Relaxed crystal structures

NiFeN (P4/mmm), relaxed in PBE:
{"group": "P4/mmm", "cell": {"a": 2.787, "c": 3.722}, "sites": [["Fe", "1a", 0, 0, 0], ["N", "1c", 0.5, 0.5, 0], ["Ni", "1d", 0.5, 0.5, 0.5]]}

KFe2N2 (I4/mmm), relaxed in PBE:
{"group": "I4/mmm", "cell": {"a": 3.372, "c": 11.555}, "sites": [["K", "2a", 0, 0, 0], ["Fe", "4d", 0, 0.5, 0.25], ["N", "4e", 0, 0, 0.3259]]}

Fe2ZnN (P63/mmc), relaxed in PBE:
{"group": "P6_3/mmc", "cell": {"a": 2.782, "c": 12.606}, "sites": [["N", "2a", 0, 0, 0], ["Fe", "4f", "1/3", "2/3", 0.0824], ["Zn", "2d", "1/3", "2/3", 0.75]]}
